Relaxed surfaces of PtSnSb (P2/m)

Miller indices refer to the conventional cell with roughly a = 5.4 Å, b = 3.9 Å, c = 6.7 Å, beta = 91.8°. A slab's termination, or an adsorbate's site, needn't be the most stable one. Unless it was free, the lattice is the bulk crystal's, which may come from another functional.

A (101) slab (4 Pt, 4 Sb and 4 Sn atoms), relaxed in RPBE:
12
Lattice="4.0386 0 0 0 8.8336 0 0 0 22.0404" pbc="T T F"
Sb 2.019 7.317 7.594
Sn 0 2.539 8.317
Pt 2.019 4.315 8.904
Pt 0 8.704 8.913
Sn 0 5.991 9.592
Sb 2.019 0.396 10.649
Sb 2.019 3.208 11.391
Sn 0 6.447 12.448
Pt 0 3.734 13.127
Pt 2.019 8.123 13.137
Sn 0 1.065 13.724
Sb 2.019 5.121 14.446

A (101) slab with H added as an adsorbate (1 H, 8 Pt, 8 Sb and 8 Sn atoms), relaxed in RPBE with the first 14 atoms held:
25
Lattice="8.0771 0 0 0 8.8336 0 0 0 22.0404" pbc="T T F"
Sb 2.019 7.317 6.344
Sb 6.058 7.317 6.344
Sn 0 2.539 7.067
Sn 4.039 2.539 7.067
Pt 2.019 4.315 7.654
Pt 6.058 4.315 7.654
Pt 0 8.704 7.663
Pt 4.039 8.704 7.663
Sn 0 5.991 8.342
Sn 4.039 5.991 8.342
Sb 2.019 0.396 9.399
Sb 6.058 0.396 9.399
Sb 2.019 3.208 10.141
Sb 6.058 3.208 10.141
Sn 0.113 6.426 11.229
Sn 3.925 6.426 11.229
Pt 4.047 3.707 11.891
Pt 8.068 3.707 11.891
Pt 6.058 7.989 11.873
Pt 2.019 8.275 11.962
Sn 4.163 1.05 12.442
Sn 7.953 1.05 12.442
Sb 6.058 5.218 13.188
Sb 2.019 4.721 13.338
H 2.019 7.998 13.549

A (101) slab with H added as an adsorbate (1 H, 8 Pt, 8 Sb and 8 Sn atoms), relaxed in RPBE with the first 14 atoms held:
25
Lattice="8.0771 0 0 0 8.8336 0 0 0 22.0404" pbc="T T F"
Sb 2.019 7.317 6.344
Sb 6.058 7.317 6.344
Sn 0 2.539 7.067
Sn 4.039 2.539 7.067
Pt 2.019 4.315 7.654
Pt 6.058 4.315 7.654
Pt 0 8.704 7.663
Pt 4.039 8.704 7.663
Sn 0 5.991 8.342
Sn 4.039 5.991 8.342
Sb 2.019 0.396 9.399
Sb 6.058 0.396 9.399
Sb 2.019 3.208 10.141
Sb 6.058 3.208 10.141
Sn 0.184 6.249 11.241
Sn 3.855 6.249 11.241
Pt 6.058 7.813 11.797
Pt 2.019 8.14 11.805
Pt 4.06 3.582 11.926
Pt 8.056 3.582 11.926
Sn 4.09 0.926 12.397
Sn 8.026 0.926 12.397
Sb 6.058 5.204 13.149
Sb 2.019 3.728 13.77
H 2.019 2.037 14.3

A (101) slab (8 Pt, 8 Sb and 8 Sn atoms), relaxed in RPBE with the first 14 atoms held:
24
Lattice="8.0771 0 0 0 8.8336 0 0 0 22.0404" pbc="T T F"
Sb 2.019 7.317 6.344
Sb 6.058 7.317 6.344
Sn 0 2.539 7.067
Sn 4.039 2.539 7.067
Pt 2.019 4.315 7.654
Pt 6.058 4.315 7.654
Pt 0 8.704 7.663
Pt 4.039 8.704 7.663
Sn 0 5.991 8.342
Sn 4.039 5.991 8.342
Sb 2.019 0.396 9.399
Sb 6.058 0.396 9.399
Sb 2.019 3.208 10.141
Sb 6.058 3.208 10.141
Sn 0.04 6.459 11.218
Sn 3.999 6.459 11.218
Pt 4.044 3.732 11.889
Pt 8.071 3.732 11.889
Pt 6.058 8.105 11.871
Pt 2.019 8.196 11.873
Sn 4.064 1.064 12.476
Sn 8.052 1.064 12.476
Sb 2.019 5.021 13.242
Sb 6.058 5.139 13.197

A (101) slab with OH added as an adsorbate (1 H, 1 O, 8 Pt, 8 Sb and 8 Sn atoms), relaxed in RPBE with the first 14 atoms held:
26
Lattice="8.0771 0 0 0 8.8336 0 0 0 22.0404" pbc="T T F"
Sb 2.019 7.317 6.344
Sb 6.058 7.317 6.344
Sn 0 2.539 7.067
Sn 4.039 2.539 7.067
Pt 2.019 4.315 7.654
Pt 6.058 4.315 7.654
Pt 0 8.704 7.663
Pt 4.039 8.704 7.663
Sn 0 5.991 8.342
Sn 4.039 5.991 8.342
Sb 2.019 0.396 9.399
Sb 6.058 0.396 9.399
Sb 2.019 3.208 10.141
Sb 6.058 3.208 10.141
Sn 0 6.448 11.207
Sn 4.039 6.442 11.208
Pt 4.039 3.72 11.888
Pt 0 3.756 11.871
Pt 2.015 8.109 11.87
Pt 6.062 8.109 11.87
Sn 4.039 1.045 12.459
Sn 0 1.104 12.688
Sb 2.019 5.072 13.214
Sb 6.058 5.072 13.214
O 0 1.166 14.728
H 0 0.277 15.121

A (101) slab with OH added as an adsorbate (1 H, 1 O, 8 Pt, 8 Sb and 8 Sn atoms), relaxed in RPBE with the first 14 atoms held:
26
Lattice="8.0771 0 0 0 8.8336 0 0 0 22.0404" pbc="T T F"
Sb 2.019 7.317 6.344
Sb 6.058 7.317 6.344
Sn 0 2.539 7.067
Sn 4.039 2.539 7.067
Pt 2.019 4.315 7.654
Pt 6.058 4.315 7.654
Pt 0 8.704 7.663
Pt 4.039 8.704 7.663
Sn 0 5.991 8.342
Sn 4.039 5.991 8.342
Sb 2.019 0.396 9.399
Sb 6.058 0.396 9.399
Sb 2.019 3.208 10.141
Sb 6.058 3.208 10.141
Sn 0.159 6.231 11.239
Sn 3.854 6.3 11.229
Pt 6.05 7.809 11.816
Pt 1.98 8.132 11.807
Pt 4.053 3.64 11.91
Pt 0.011 3.546 11.969
Sn 7.945 0.887 12.367
Sn 3.941 0.993 12.541
Sb 6.06 5.175 13.152
Sb 2.096 3.791 13.739
O 2.803 1.837 14.464
H 2.119 1.28 14.877

A (101) slab with OH added as an adsorbate (1 H, 1 O, 8 Pt, 8 Sb and 8 Sn atoms), relaxed in RPBE with the first 14 atoms held:
26
Lattice="8.0771 0 0 0 8.8336 0 0 0 22.0404" pbc="T T F"
Sb 2.019 7.317 6.344
Sb 6.058 7.317 6.344
Sn 0 2.539 7.067
Sn 4.039 2.539 7.067
Pt 2.019 4.315 7.654
Pt 6.058 4.315 7.654
Pt 0 8.704 7.663
Pt 4.039 8.704 7.663
Sn 0 5.991 8.342
Sn 4.039 5.991 8.342
Sb 2.019 0.396 9.399
Sb 6.058 0.396 9.399
Sb 2.019 3.208 10.141
Sb 6.058 3.208 10.141
Sn 0.15 6.23 11.237
Sn 3.86 6.273 11.227
Pt 6.043 7.816 11.835
Pt 1.988 8.113 11.784
Pt 4.045 3.611 11.924
Pt 0.004 3.551 11.962
Sn 7.977 0.891 12.388
Sn 3.992 0.951 12.492
Sb 6.051 5.18 13.157
Sb 2.058 3.78 13.747
O 2.371 1.755 14.411
H 2.649 1.793 15.343

A (101) slab (8 Pt, 8 Sb and 8 Sn atoms), relaxed in RPBE with the first 14 atoms held:
24
Lattice="8.0771 0 0 0 8.8336 0 0 0 22.0404" pbc="T T F"
Sb 2.019 7.317 6.344
Sb 6.058 7.317 6.344
Sn 0 2.539 7.067
Sn 4.039 2.539 7.067
Pt 2.019 4.315 7.654
Pt 6.058 4.315 7.654
Pt 0 8.704 7.663
Pt 4.039 8.704 7.663
Sn 0 5.991 8.342
Sn 4.039 5.991 8.342
Sb 2.019 0.396 9.399
Sb 6.058 0.396 9.399
Sb 2.019 3.208 10.141
Sb 6.058 3.208 10.141
Sn 0.151 6.262 11.252
Sn 3.888 6.261 11.252
Pt 6.058 7.847 11.809
Pt 2.02 8.107 11.78
Pt 4.059 3.611 11.939
Pt 8.056 3.612 11.939
Sn 4.044 0.912 12.434
Sn 8.073 0.912 12.435
Sb 6.058 5.169 13.19
Sb 2.019 3.171 13.692
